Relaxed point defects in Zn2AlO2N (Cmc21)

Each is one defect in a periodic cell, named by the atoms that it adds and removes. Nearby atoms may have rearranged, and its site needn't be the most stable one. Unless it was free, the lattice is the bulk crystal's, which may come from another functional.

N in place of one Zn atom (Al12N13O24Zn23, charge -2, atomic moments summing to 0.8 μB), loosely relaxed in r2SCAN:
72
Lattice="-9.4798 0 0 -4.7399 -8.3336 0 0 0 10.2434" pbc="T T T"
Zn -4.791 -6.334 0.024
Zn -11.286 -6.249 0.111
Zn -7.281 -0.711 0.106
N -10.062 -7.821 0.322
N -6.343 -3.865 1.829
N -3.166 -3.833 1.839
N -9.492 -3.862 1.861
O -7.899 -6.352 2.01
O -7.842 -0.872 2.02
O -1.547 -0.906 2.01
O -4.782 -6.341 2.064
O -11.205 -6.283 2.153
Zn -9.551 -7.478 2.318
Al -7.914 -4.616 2.534
Al -4.746 -4.576 2.524
Zn -9.425 -1.974 2.46
Zn -3.124 -1.991 2.52
Zn -6.365 -7.417 2.626
Al -11.083 -4.558 2.58
Zn -6.324 -2.042 2.554
Zn -12.707 -7.403 2.697
O -4.735 -1.01 2.715
N -11.063 -4.475 4.447
N -7.904 -4.512 4.408
N -4.736 -4.48 4.403
O -9.456 -2.001 4.543
O -6.317 -7.44 4.602
O -9.496 -7.338 4.561
O -6.395 -2.05 4.631
O -3.062 -2.03 4.629
O -12.672 -7.43 4.659
Zn -4.725 -0.934 4.869
Zn -7.923 -6.363 5.095
Zn -11.057 -6.341 5.086
Zn -4.764 -6.322 5.114
Al -6.332 -3.768 5.108
Al -9.475 -3.735 5.098
Al -3.156 -3.738 5.132
Zn -7.901 -0.962 5.19
Zn -1.544 -0.966 5.191
O -4.733 -0.954 6.938
N -6.327 -3.904 6.967
N -3.164 -3.873 6.996
N -9.476 -3.847 6.978
O -4.764 -6.357 7.139
O -7.891 -0.914 7.146
O -11.068 -6.362 7.17
O -7.915 -6.378 7.156
O -1.546 -0.931 7.155
Zn -9.51 -7.494 7.588
Zn -6.27 -2.009 7.619
Zn -12.671 -7.409 7.729
Zn -6.33 -7.426 7.74
Al -11.057 -4.608 7.672
Al -7.906 -4.626 7.662
Al -4.744 -4.615 7.67
Zn -3.205 -1.972 7.696
Zn -9.439 -1.998 7.771
N -7.905 -4.551 9.535
N -11.057 -4.519 9.549
N -4.737 -4.518 9.539
O -9.151 -7.635 9.555
O -6.335 -2.107 9.56
O -3.056 -2.028 9.644
O -6.277 -7.457 9.705
O -12.757 -7.381 9.676
O -9.426 -2.024 9.745
Zn -7.79 -6.355 10.239
Al -9.465 -3.746 10.221
Al -6.322 -3.735 10.184
Al -3.175 -3.686 10.197
Zn -1.551 -0.995 10.24

N in place of one Al atom (Al11N13O24Zn24, charge +2), loosely relaxed in r2SCAN:
72
Lattice="-9.4798 0 0 -4.7399 -8.3336 0 0 0 10.2434" pbc="T T T"
Zn -4.737 -6.322 0.001
Al -6.306 -3.671 0.048
Al -3.162 -3.672 0.045
Zn -11.035 -6.492 0.052
Zn -7.925 -6.508 0.059
N -9.473 -4.252 0.107
Zn -4.731 -0.99 0.067
N -9.476 -4.04 1.469
N -6.31 -3.845 1.872
N -3.164 -3.847 1.87
O -11.047 -6.382 2.031
O -7.925 -6.378 2.032
O -4.749 -6.344 2.038
O -7.871 -0.919 1.995
O -4.736 -0.931 2.039
O -1.609 -0.917 1.992
Zn -9.481 -1.918 2.399
Al -11.122 -4.656 2.508
Al -7.833 -4.652 2.508
Zn -12.667 -7.416 2.627
Zn -6.311 -7.418 2.629
Al -4.737 -4.607 2.582
Zn -6.318 -1.987 2.599
Zn -3.159 -1.99 2.598
Zn -9.485 -7.448 2.695
N -11.034 -4.485 4.361
N -7.917 -4.48 4.362
O -9.471 -1.995 4.427
N -4.736 -4.477 4.459
O -12.63 -7.405 4.588
O -9.477 -7.433 4.648
O -6.33 -7.408 4.589
O -6.314 -1.998 4.618
O -3.139 -2.006 4.615
Al -9.478 -3.7 5.048
Zn -11.053 -6.335 5.123
Zn -7.902 -6.333 5.121
Zn -4.74 -6.344 5.115
Al -6.334 -3.74 5.128
Al -3.136 -3.746 5.13
Zn -7.914 -0.937 5.132
Zn -1.546 -0.941 5.134
Zn -4.719 -0.965 5.199
N -9.48 -3.743 6.923
O -4.754 -6.31 7.149
N -3.112 -3.853 7.052
N -6.367 -3.849 7.05
O -7.889 -0.868 7.091
O -1.594 -0.868 7.092
O -11.035 -6.296 7.202
O -7.945 -6.288 7.198
O -4.738 -0.934 7.173
Al -10.961 -4.555 7.637
Al -7.996 -4.549 7.637
Zn -12.66 -7.371 7.685
Zn -9.485 -7.424 7.7
Zn -6.333 -7.369 7.682
Al -4.74 -4.581 7.685
Zn -6.355 -1.957 7.661
Zn -3.127 -1.961 7.663
Zn -9.484 -1.913 7.728
N -4.737 -4.454 9.569
O -9.474 -1.729 9.63
O -9.483 -7.469 9.696
O -12.622 -7.325 9.673
O -6.336 -7.322 9.67
N -10.674 -4.463 9.704
N -8.282 -4.458 9.704
O -6.342 -1.992 9.713
O -3.121 -1.991 9.715
Zn -7.913 -0.88 10.239
Zn -1.55 -0.877 10.239

N in place of one Al atom (Al11N13O24Zn24, charge -2), loosely relaxed in r2SCAN:
72
Lattice="-9.4798 0 0 -4.7399 -8.3336 0 0 0 10.2434" pbc="T T T"
Zn -7.799 -0.903 0.05
Zn -10.917 -6.24 0.051
Al -3.13 -3.705 0.051
Zn -1.353 -1.296 0.074
Zn -4.671 -0.935 0.052
N -10.152 -3.36 0.302
N -9.68 -3.858 1.722
N -6.358 -3.858 1.823
N -3.242 -3.847 1.914
O -7.982 -6.36 2.038
O -4.79 -6.352 2.034
O -7.934 -0.946 2.033
O -4.754 -0.901 2.043
O -11.112 -6.357 2.092
O -1.593 -0.938 2.082
Al -7.991 -4.587 2.376
Zn -6.378 -7.407 2.523
Zn -9.518 -2.051 2.528
Zn -6.328 -2.014 2.484
Zn -12.705 -7.411 2.569
Zn -9.535 -7.395 2.647
Al -11.163 -4.614 2.577
Al -4.805 -4.62 2.552
Zn -3.171 -1.994 2.556
N -7.951 -4.475 4.31
N -11.081 -4.512 4.445
N -4.747 -4.529 4.429
O -6.338 -7.423 4.522
O -6.303 -2.015 4.514
O -12.666 -7.419 4.557
O -9.529 -7.433 4.624
O -9.485 -2.008 4.562
O -3.184 -2.021 4.603
Al -6.34 -3.759 5.044
Zn -7.907 -6.336 5.054
Al -9.492 -3.753 5.099
Al -3.172 -3.766 5.148
Zn -7.881 -0.951 5.093
Zn -1.589 -0.929 5.127
Zn -11.11 -6.354 5.207
Zn -4.774 -6.381 5.169
Zn -4.763 -0.96 5.187
N -6.266 -3.857 6.906
N -9.419 -3.857 6.969
N -3.107 -3.879 7.031
O -7.745 -0.887 7.008
O -7.862 -6.402 7.068
O -1.589 -0.93 7.057
O -4.735 -6.399 7.201
O -4.709 -0.913 7.152
O -11.06 -6.32 7.253
Zn -9.45 -7.385 7.74
Al -7.82 -4.652 7.661
Al -4.716 -4.632 7.691
Zn -9.376 -2.027 7.657
Zn -6.29 -2.028 7.668
Zn -3.121 -1.997 7.668
Al -10.961 -4.559 7.775
Zn -12.668 -7.5 7.887
Zn -6.306 -7.506 7.9
O -9.318 -1.002 9.206
N -7.639 -4.647 9.427
N -4.64 -4.506 9.556
O -9.473 -7.444 9.715
N -10.97 -4.387 9.728
O -6.248 -2.001 9.714
O -3.157 -1.995 9.691
O -12.489 -7.273 9.833
O -6.371 -7.505 9.858
Zn -4.772 -6.4 10.198
Zn -7.904 -6.327 10.21
Al -6.276 -3.787 10.173

N in place of one Al atom (Al11N13O24Zn24, charge +1, atomic moments summing to 0.8 μB), loosely relaxed in r2SCAN:
72
Lattice="-9.4798 0 0 -4.7399 -8.3336 0 0 0 10.2434" pbc="T T T"
Zn -11.018 -6.422 0.018
Zn -7.939 -6.419 0.015
Zn -4.738 -6.326 0.001
Al -6.349 -3.688 0.033
Al -3.125 -3.691 0.031
Zn -7.892 -0.874 0.011
Zn -1.564 -0.872 0.018
N -9.476 -4.137 0.098
Zn -4.726 -0.996 0.067
N -9.477 -4 1.524
N -6.315 -3.853 1.87
N -3.161 -3.856 1.869
O -11.057 -6.397 2.032
O -7.913 -6.392 2.029
O -4.749 -6.35 2.043
O -7.878 -0.926 2.008
O -4.736 -0.941 2.044
O -1.598 -0.925 2.011
Zn -9.479 -2.014 2.324
Al -11.099 -4.662 2.495
Al -7.857 -4.658 2.496
Zn -12.665 -7.424 2.624
Zn -6.313 -7.423 2.629
Al -4.738 -4.609 2.573
Zn -6.322 -1.996 2.587
Zn -3.154 -1.999 2.588
Zn -9.482 -7.442 2.664
N -11.038 -4.49 4.362
N -7.916 -4.487 4.363
O -9.472 -2.002 4.419
N -4.738 -4.485 4.456
O -12.631 -7.411 4.594
O -9.477 -7.435 4.633
O -6.329 -7.41 4.597
O -6.313 -2.003 4.615
O -3.141 -2.01 4.614
Al -9.478 -3.704 5.049
Zn -11.052 -6.338 5.126
Zn -7.905 -6.335 5.128
Zn -4.739 -6.35 5.122
Al -3.138 -3.751 5.129
Al -6.336 -3.745 5.128
Zn -7.923 -0.949 5.121
Zn -1.538 -0.948 5.122
Zn -4.721 -0.963 5.192
N -9.482 -3.747 6.927
N -6.367 -3.852 7.048
N -3.114 -3.857 7.049
O -7.883 -0.866 7.084
O -1.6 -0.864 7.085
O -11.036 -6.295 7.198
O -7.948 -6.287 7.199
O -4.755 -6.318 7.159
O -4.738 -0.927 7.168
Zn -12.654 -7.375 7.712
Zn -9.49 -7.42 7.737
Zn -6.341 -7.373 7.713
Al -10.962 -4.551 7.674
Al -4.741 -4.582 7.69
Al -7.999 -4.543 7.675
Zn -6.352 -1.96 7.664
Zn -3.129 -1.964 7.664
Zn -9.484 -1.915 7.723
N -4.739 -4.454 9.571
O -9.471 -1.659 9.608
O -9.478 -7.486 9.716
O -12.611 -7.324 9.691
O -6.347 -7.323 9.692
N -10.722 -4.476 9.696
N -8.233 -4.461 9.697
O -6.334 -1.993 9.712
O -3.12 -1.995 9.713

N in place of one Al atom (Al11N13O24Zn24, charge -1, atomic moments summing to 0.7 μB), loosely relaxed in r2SCAN:
72
Lattice="-9.4798 0 0 -4.7399 -8.3336 0 0 0 10.2434" pbc="T T T"
Al -3.175 -3.715 0.045
Zn -1.442 -1.036 0.046
Zn -7.787 -0.909 0.04
Zn -10.935 -6.329 0.077
Zn -4.657 -0.946 0.06
N -10.057 -3.548 0.302
N -9.699 -3.924 1.669
N -6.347 -3.859 1.825
N -3.234 -3.859 1.898
O -7.987 -6.37 2.026
O -4.788 -6.366 2.033
O -7.93 -0.959 2.027
O -1.605 -0.954 2.034
O -4.745 -0.915 2.047
O -11.121 -6.409 2.108
Al -7.961 -4.608 2.386
Zn -6.384 -7.415 2.536
Zn -9.513 -2.051 2.475
Zn -6.323 -2.016 2.512
Zn -12.722 -7.443 2.621
Al -11.192 -4.675 2.58
Al -4.8 -4.63 2.553
Zn -3.182 -2.01 2.582
Zn -9.525 -7.421 2.684
N -7.945 -4.474 4.298
N -11.069 -4.517 4.43
N -4.741 -4.525 4.428
O -6.342 -7.422 4.52
O -9.484 -2.01 4.513
O -6.299 -2.007 4.537
O -12.652 -7.421 4.595
O -3.171 -2.02 4.61
O -9.513 -7.441 4.654
Al -6.337 -3.754 5.046
Zn -4.772 -6.379 5.146
Zn -7.905 -6.328 5.069
Al -3.161 -3.764 5.139
Al -9.487 -3.743 5.084
Zn -7.887 -0.959 5.108
Zn -1.577 -0.93 5.117
Zn -11.086 -6.356 5.215
Zn -4.746 -0.969 5.215
N -6.269 -3.854 6.91
N -3.095 -3.865 7.031
N -9.43 -3.833 6.957
O -7.773 -0.887 7.033
O -7.878 -6.366 7.08
O -1.587 -0.904 7.052
O -4.73 -6.376 7.177
O -4.702 -0.916 7.179
O -11.043 -6.299 7.275
Zn -9.445 -7.387 7.747
Al -7.837 -4.615 7.66
Al -4.711 -4.617 7.671
Zn -9.404 -1.997 7.653
Zn -6.298 -2.02 7.667
Zn -3.106 -1.984 7.67
Zn -12.658 -7.467 7.837
Zn -6.318 -7.45 7.824
Al -10.957 -4.543 7.76
O -9.348 -1.117 9.29
N -7.715 -4.567 9.444
N -4.66 -4.504 9.54
O -9.453 -7.454 9.721
O -6.227 -1.992 9.713
O -3.098 -2.005 9.725
O -6.378 -7.419 9.789
O -12.514 -7.292 9.792
N -10.929 -4.421 9.804
Zn -4.757 -6.388 10.201
Zn -7.928 -6.279 10.195
Al -6.295 -3.767 10.175

Zn in place of one O atom (Al12N12O23Zn25, charge +2), loosely relaxed in r2SCAN:
72
Lattice="-9.4798 0 0 -4.7399 -8.3336 0 0 0 10.2434" pbc="T T T"
Zn -11.071 -6.365 0.01
Al -9.478 -3.758 -0.001
Zn -7.917 -0.952 0.066
Zn -1.546 -0.961 0.065
Zn -4.659 -0.426 1.327
N -9.48 -3.833 1.873
N -6.311 -3.808 1.861
N -3.167 -3.818 1.867
O -4.75 -6.332 2.023
O -7.866 -0.902 2.05
O -11.06 -6.326 2.065
O -7.913 -6.331 2.054
O -1.609 -0.907 2.052
Al -11.068 -4.561 2.55
Al -7.893 -4.555 2.549
Al -4.739 -4.59 2.544
Zn -12.665 -7.374 2.623
Zn -6.31 -7.379 2.627
Zn -9.474 -1.982 2.551
Zn -6.311 -1.981 2.585
Zn -3.13 -2.015 2.625
Zn -9.492 -7.017 2.975
N -11.054 -4.504 4.424
N -7.902 -4.507 4.421
N -4.737 -4.502 4.412
O -12.641 -7.421 4.591
O -6.32 -7.428 4.595
O -9.469 -2.009 4.583
O -6.294 -1.992 4.609
O -3.156 -1.995 4.635
O -9.482 -7.426 4.822
Zn -4.74 -6.348 5.119
Al -9.477 -3.753 5.115
Al -6.314 -3.769 5.091
Al -3.162 -3.775 5.101
Zn -7.913 -0.933 5.133
Zn -11.133 -6.319 5.192
Zn -7.826 -6.322 5.19
Zn -4.729 -0.979 5.247
Zn -1.534 -0.934 5.161
N -9.482 -3.869 6.994
N -6.329 -3.905 6.962
N -3.154 -3.903 6.972
O -7.942 -0.888 7.113
O -1.546 -0.893 7.138
O -11.087 -6.371 7.213
O -7.898 -6.374 7.211
O -4.752 -6.357 7.157
O -4.744 -0.947 7.288
Zn -6.506 -2.08 7.534
Zn -2.998 -2.073 7.532
Zn -9.495 -7.341 7.674
Al -11.054 -4.62 7.696
Al -7.908 -4.621 7.69
Al -4.743 -4.617 7.671
Zn -9.479 -2.013 7.679
Zn -12.686 -7.406 7.771
Zn -6.299 -7.404 7.774
Zn -4.748 -1.182 9.283
N -4.74 -4.487 9.545
N -11.05 -4.529 9.568
N -7.91 -4.533 9.563
O -6.406 -2.042 9.635
O -12.636 -7.44 9.744
O -6.322 -7.447 9.748
O -9.471 -2.014 9.714
O -3.085 -2.033 9.668
O -9.479 -7.61 9.882
Zn -7.885 -6.365 10.24
Zn -4.74 -6.345 10.235
Al -6.331 -3.766 10.222
Al -3.152 -3.765 10.233

Zn in place of one O atom (Al12N12O23Zn25, charge +4), loosely relaxed in r2SCAN:
72
Lattice="-9.4798 0 0 -4.7399 -8.3336 0 0 0 10.2434" pbc="T T T"
Zn -1.585 -0.903 0.068
Zn -10.94 -8.224 1.009
N -6.307 -3.843 1.849
N -3.15 -3.843 1.847
N -9.468 -3.848 1.853
O -11.059 -6.43 2.047
O -7.907 -6.366 2.02
O -4.755 -6.33 2.016
O -7.618 -0.786 1.974
O -1.521 -0.891 2.053
Al -11.053 -4.62 2.516
Al -7.883 -4.61 2.523
Al -4.732 -4.591 2.548
Zn -9.453 -2.01 2.546
Zn -6.314 -7.367 2.645
Zn -2.85 -2.136 2.658
Zn -12.786 -7.323 2.792
Zn -6.535 -2.195 2.757
Zn -9.421 -6.97 2.974
N -11.048 -4.526 4.385
N -7.885 -4.521 4.392
N -4.738 -4.505 4.409
O -9.429 -1.998 4.542
O -6.315 -7.421 4.598
O -3.13 -1.993 4.592
O -12.655 -7.441 4.696
O -6.3 -1.996 4.665
O -9.487 -7.47 4.772
Al -9.462 -3.762 5.074
Al -6.309 -3.795 5.129
Al -3.16 -3.778 5.086
Zn -11.117 -6.324 5.195
Zn -7.827 -6.33 5.194
Zn -4.767 -6.327 5.178
Zn -1.511 -0.923 5.167
Zn -4.691 -1.01 5.271
Zn -7.914 -0.95 5.263
N -9.473 -3.861 6.943
N -3.17 -3.871 6.946
N -6.33 -3.89 6.987
O -1.555 -0.885 7.126
O -7.919 -6.365 7.203
O -11.097 -6.342 7.231
O -4.764 -6.346 7.194
O -7.924 -0.91 7.24
O -4.733 -0.937 7.329
Zn -9.507 -7.352 7.598
Al -11.059 -4.558 7.625
Zn -6.41 -2.065 7.585
Zn -3.013 -2.056 7.577
Zn -9.523 -2.032 7.634
Zn -12.702 -7.385 7.738
Al -7.915 -4.608 7.681
Al -4.74 -4.598 7.678
Zn -6.324 -7.4 7.766
N -4.737 -4.473 9.549
N -11.066 -4.393 9.495
Zn -4.662 -1.073 9.466
N -7.915 -4.508 9.556
O -6.347 -7.41 9.739
O -9.563 -2.021 9.69
O -6.35 -1.972 9.734
O -3.072 -2 9.682
O -12.602 -7.454 9.788
O -9.624 -7.54 9.961
Zn -11.143 -6.175 9.965
Zn -8.041 -1.026 10.026
Zn -7.928 -6.36 10.231
Zn -4.767 -6.325 10.232
Al -9.481 -3.745 10.219
Al -6.326 -3.749 10.215
Al -3.172 -3.715 10.214

Zn in place of one O atom (Al12N12O23Zn25, charge -2), loosely relaxed in r2SCAN:
72
Lattice="-9.4798 0 0 -4.7399 -8.3336 0 0 0 10.2434" pbc="T T T"
Zn -4.714 -6.387 0.052
Zn -7.798 -0.992 0.072
Zn -1.623 -1.01 0.065
N -6.319 -3.94 1.809
N -3.173 -3.857 1.807
N -9.469 -3.812 1.858
O -11.125 -6.174 1.992
O -1.62 -0.961 2.048
Zn -4.924 -0.536 2.042
O -4.728 -6.392 2.076
O -7.923 -6.335 2.055
O -7.879 -0.978 2.068
Al -7.907 -4.607 2.52
Al -4.718 -4.624 2.524
Al -11.084 -4.499 2.517
Zn -12.517 -7.416 2.585
Zn -6.36 -7.421 2.582
Zn -6.433 -2.197 2.634
Zn -9.503 -1.975 2.566
Zn -3.275 -2.045 2.565
Zn -9.607 -6.952 3.128
N -11.057 -4.455 4.4
N -7.882 -4.474 4.395
N -4.73 -4.486 4.403
O -12.657 -7.426 4.583
O -6.287 -7.439 4.568
O -9.455 -2.001 4.603
O -6.386 -2.033 4.626
O -3.066 -2.016 4.66
Zn -4.72 -0.824 4.743
Zn -4.732 -6.345 5.107
Al -6.305 -3.757 5.118
Al -9.469 -3.749 5.106
Al -3.154 -3.736 5.115
O -9.454 -7.162 5.154
Zn -11.193 -6.262 5.192
Zn -7.734 -6.272 5.193
Zn -7.899 -0.92 5.191
Zn -1.551 -0.937 5.192
O -4.737 -0.98 6.915
N -9.467 -3.876 6.982
N -6.308 -3.893 6.972
N -3.155 -3.886 6.974
O -4.734 -6.38 7.148
O -11.16 -6.325 7.187
O -7.778 -6.331 7.194
O -7.913 -0.914 7.156
O -1.537 -0.908 7.17
Zn -9.473 -7.419 7.394
Zn -6.281 -1.992 7.53
Zn -3.178 -1.984 7.531
Al -11.06 -4.607 7.694
Al -7.883 -4.615 7.694
Al -4.727 -4.637 7.657
Zn -9.466 -2.016 7.695
Zn -12.649 -7.423 7.815
Zn -6.287 -7.42 7.825
O -9.445 -7.431 9.372
N -4.733 -4.556 9.528
O -6.359 -2.103 9.54
N -11.038 -4.524 9.552
N -7.91 -4.543 9.56
O -3.122 -2.06 9.557
O -9.456 -2.002 9.734
O -12.63 -7.465 9.773
O -6.312 -7.463 9.799
Zn -4.755 -0.975 10.074
Zn -10.943 -6.444 10.235
Zn -7.982 -6.435 10.224
Al -9.473 -3.757 10.224
Al -6.315 -3.793 10.175
Al -3.154 -3.77 10.182

Zn in place of one O atom (Al12N12O23Zn25, charge -4), loosely relaxed in r2SCAN:
72
Lattice="-9.4798 0 0 -4.7399 -8.3336 0 0 0 10.2434" pbc="T T T"
Zn -10.942 -6.473 0.012
Zn -4.743 -6.403 0.062
Zn -7.819 -1.008 0.089
Zn -1.672 -0.995 0.114
N -3.179 -3.88 1.813
N -6.289 -3.806 1.824
N -9.485 -3.822 1.872
O -11.121 -6.222 2.026
O -7.775 -6.132 1.959
Zn -4.68 -0.41 2.023
O -4.772 -6.376 2.084
O -7.93 -0.976 2.052
O -1.542 -1.008 2.078
Al -4.752 -4.61 2.521
Al -11.088 -4.529 2.523
Al -7.852 -4.475 2.511
Zn -3.24 -2.054 2.548
Zn -6.484 -7.47 2.579
Zn -12.57 -7.437 2.567
Zn -9.469 -1.993 2.618
Zn -6.202 -1.974 2.58
Zn -9.4 -6.844 3.071
N -11.064 -4.472 4.408
N -7.904 -4.483 4.4
N -4.747 -4.495 4.408
O -12.667 -7.431 4.576
O -6.287 -7.435 4.588
Zn -4.765 -0.826 4.578
O -6.411 -2.051 4.721
O -9.479 -2.023 4.66
O -3.1 -2.042 4.662
Zn -4.738 -6.355 5.102
Al -9.481 -3.762 5.125
Al -6.324 -3.76 5.127
Al -3.172 -3.754 5.115
O -9.487 -7.234 5.226
Zn -11.189 -6.297 5.169
Zn -7.77 -6.308 5.174
Zn -7.908 -0.927 5.186
Zn -1.589 -0.942 5.172
O -4.745 -1.021 6.939
N -9.486 -3.905 6.997
N -6.317 -3.913 6.986
N -3.167 -3.911 6.973
O -4.747 -6.383 7.149
O -11.202 -6.334 7.179
O -7.782 -6.326 7.182
O -7.938 -0.939 7.17
O -1.558 -0.934 7.153
Zn -9.491 -7.446 7.336
Zn -6.293 -2.002 7.545
Zn -3.197 -2.004 7.53
Al -11.078 -4.635 7.703
Al -7.889 -4.626 7.705
Al -4.741 -4.649 7.667
Zn -9.496 -2.032 7.721
Zn -12.675 -7.446 7.817
Zn -6.305 -7.443 7.798
O -9.486 -7.401 9.295
N -4.743 -4.56 9.535
O -3.106 -2.115 9.53
N -11.04 -4.551 9.564
N -7.906 -4.526 9.561
O -6.319 -2.065 9.564
O -6.316 -7.465 9.749
O -9.484 -2.019 9.738
O -12.638 -7.466 9.773
Zn -4.665 -0.927 10.095
Zn -8.008 -6.471 10.235
Al -9.478 -3.765 10.238
Al -6.313 -3.758 10.199
Al -3.157 -3.795 10.188

Zn in place of one O atom (Al12N12O23Zn25, charge +3, atomic moments summing to 0.6 μB), relaxed in r2SCAN:
72
Lattice="-9.4798 0 0 -4.7399 -8.3336 0 0 0 10.2434" pbc="T T T"
Zn -1.578 -0.914 0.066
Zn -5.867 -0.067 1.245
N -6.31 -3.826 1.849
N -3.152 -3.846 1.846
N -9.474 -3.833 1.859
O -11.044 -6.423 2.029
O -7.905 -6.338 2.025
O -4.766 -6.324 2.012
O -7.71 -0.812 1.956
O -1.548 -0.893 2.051
Al -11.045 -4.618 2.524
Al -7.891 -4.583 2.534
Al -4.738 -4.588 2.542
Zn -9.435 -1.984 2.542
Zn -6.318 -7.368 2.629
Zn -2.947 -2.093 2.622
Zn -12.757 -7.325 2.717
Zn -6.396 -2.119 2.706
Zn -9.368 -7.14 2.94
N -11.053 -4.513 4.392
N -7.896 -4.507 4.403
N -4.743 -4.496 4.405
O -9.447 -1.993 4.549
O -12.655 -7.428 4.639
O -6.326 -7.417 4.589
O -3.15 -1.985 4.592
O -6.297 -1.987 4.65
O -9.483 -7.45 4.788
Zn -4.76 -6.329 5.149
Al -9.473 -3.75 5.088
Al -6.317 -3.777 5.117
Al -3.162 -3.769 5.084
Zn -11.113 -6.323 5.178
Zn -7.838 -6.318 5.192
Zn -7.914 -0.936 5.212
Zn -1.527 -0.923 5.158
Zn -4.706 -0.99 5.293
N -3.168 -3.875 6.949
N -9.484 -3.853 6.962
N -6.337 -3.879 6.979
O -1.554 -0.888 7.123
O -7.925 -6.36 7.201
O -11.105 -6.349 7.203
O -4.774 -6.341 7.169
O -7.929 -0.899 7.18
O -4.732 -0.935 7.335
Al -11.063 -4.584 7.646
Zn -3.021 -2.055 7.574
Zn -6.428 -2.049 7.589
Zn -12.706 -7.387 7.742
Zn -9.519 -7.341 7.661
Al -7.918 -4.604 7.681
Al -4.748 -4.595 7.667
Zn -9.503 -2.015 7.661
Zn -6.33 -7.398 7.756
N -11.063 -4.453 9.518
N -4.747 -4.469 9.54
Zn -4.665 -1.087 9.482
N -7.918 -4.509 9.555
O -12.675 -7.427 9.744
O -6.375 -7.419 9.732
O -9.526 -2.009 9.706
O -6.364 -1.979 9.703
O -3.063 -2.021 9.67
O -9.622 -7.526 9.877
Zn -11.179 -6.243 10.109
Zn -7.956 -6.361 10.23
Zn -4.798 -6.324 10.226
Al -9.486 -3.747 10.223
Al -6.335 -3.745 10.212
Al -3.165 -3.739 10.211
Zn -8.008 -0.967 10.155

Zn in place of one O atom (Al12N12O23Zn25, charge -1, atomic moments summing to 0.6 μB), loosely relaxed in r2SCAN:
72
Lattice="-9.4798 0 0 -4.7399 -8.3336 0 0 0 10.2434" pbc="T T T"
Zn -4.721 -6.373 0.026
Zn -7.823 -0.989 0.04
Zn -1.599 -0.995 0.026
N -6.32 -3.91 1.813
N -3.165 -3.87 1.805
N -9.473 -3.824 1.853
O -11.07 -6.255 2.022
O -7.94 -6.35 2.049
O -7.906 -0.934 2.034
O -1.581 -0.934 2.015
O -4.736 -6.377 2.06
Zn -4.863 -0.573 2.079
Al -7.908 -4.615 2.509
Al -4.724 -4.616 2.518
Al -11.074 -4.547 2.51
Zn -3.139 -2.056 2.535
Zn -12.561 -7.398 2.604
Zn -6.36 -7.408 2.592
Zn -6.522 -2.172 2.616
Zn -9.498 -1.985 2.556
Zn -9.554 -7 3.174
N -11.057 -4.476 4.391
N -7.888 -4.484 4.384
N -4.736 -4.489 4.393
O -12.654 -7.422 4.589
O -6.297 -7.432 4.574
O -9.462 -1.997 4.589
O -6.367 -2.019 4.591
O -3.095 -2.007 4.598
Zn -4.728 -0.816 4.844
Zn -4.737 -6.341 5.109
Al -6.31 -3.752 5.099
Al -9.473 -3.749 5.094
Al -3.158 -3.737 5.087
O -9.464 -7.16 5.172
Zn -11.204 -6.26 5.238
Zn -7.736 -6.269 5.233
Zn -7.9 -0.922 5.187
Zn -1.561 -0.936 5.184
N -9.472 -3.876 6.97
N -6.316 -3.885 6.956
N -3.155 -3.881 6.951
O -4.741 -0.971 6.958
O -4.741 -6.374 7.145
O -11.155 -6.332 7.229
O -7.802 -6.334 7.23
O -7.917 -0.911 7.15
O -1.547 -0.908 7.155
Zn -9.479 -7.417 7.462
Zn -6.298 -1.995 7.543
Zn -3.175 -1.991 7.533
Al -4.732 -4.626 7.642
Al -11.061 -4.6 7.688
Al -7.888 -4.605 7.69
Zn -9.474 -2.018 7.674
Zn -12.668 -7.423 7.812
Zn -6.291 -7.422 7.817
O -9.461 -7.471 9.472
N -4.733 -4.54 9.515
N -11.037 -4.526 9.551
N -7.907 -4.534 9.557
O -6.351 -2.081 9.557
O -3.096 -2.067 9.553
O -9.454 -2.007 9.712
O -12.628 -7.455 9.775
O -6.313 -7.451 9.787
Zn -4.718 -1.033 10.099
Zn -10.965 -6.418 10.224
Zn -7.971 -6.418 10.213
Al -9.472 -3.755 10.218
Al -6.314 -3.781 10.173
Al -3.15 -3.774 10.175
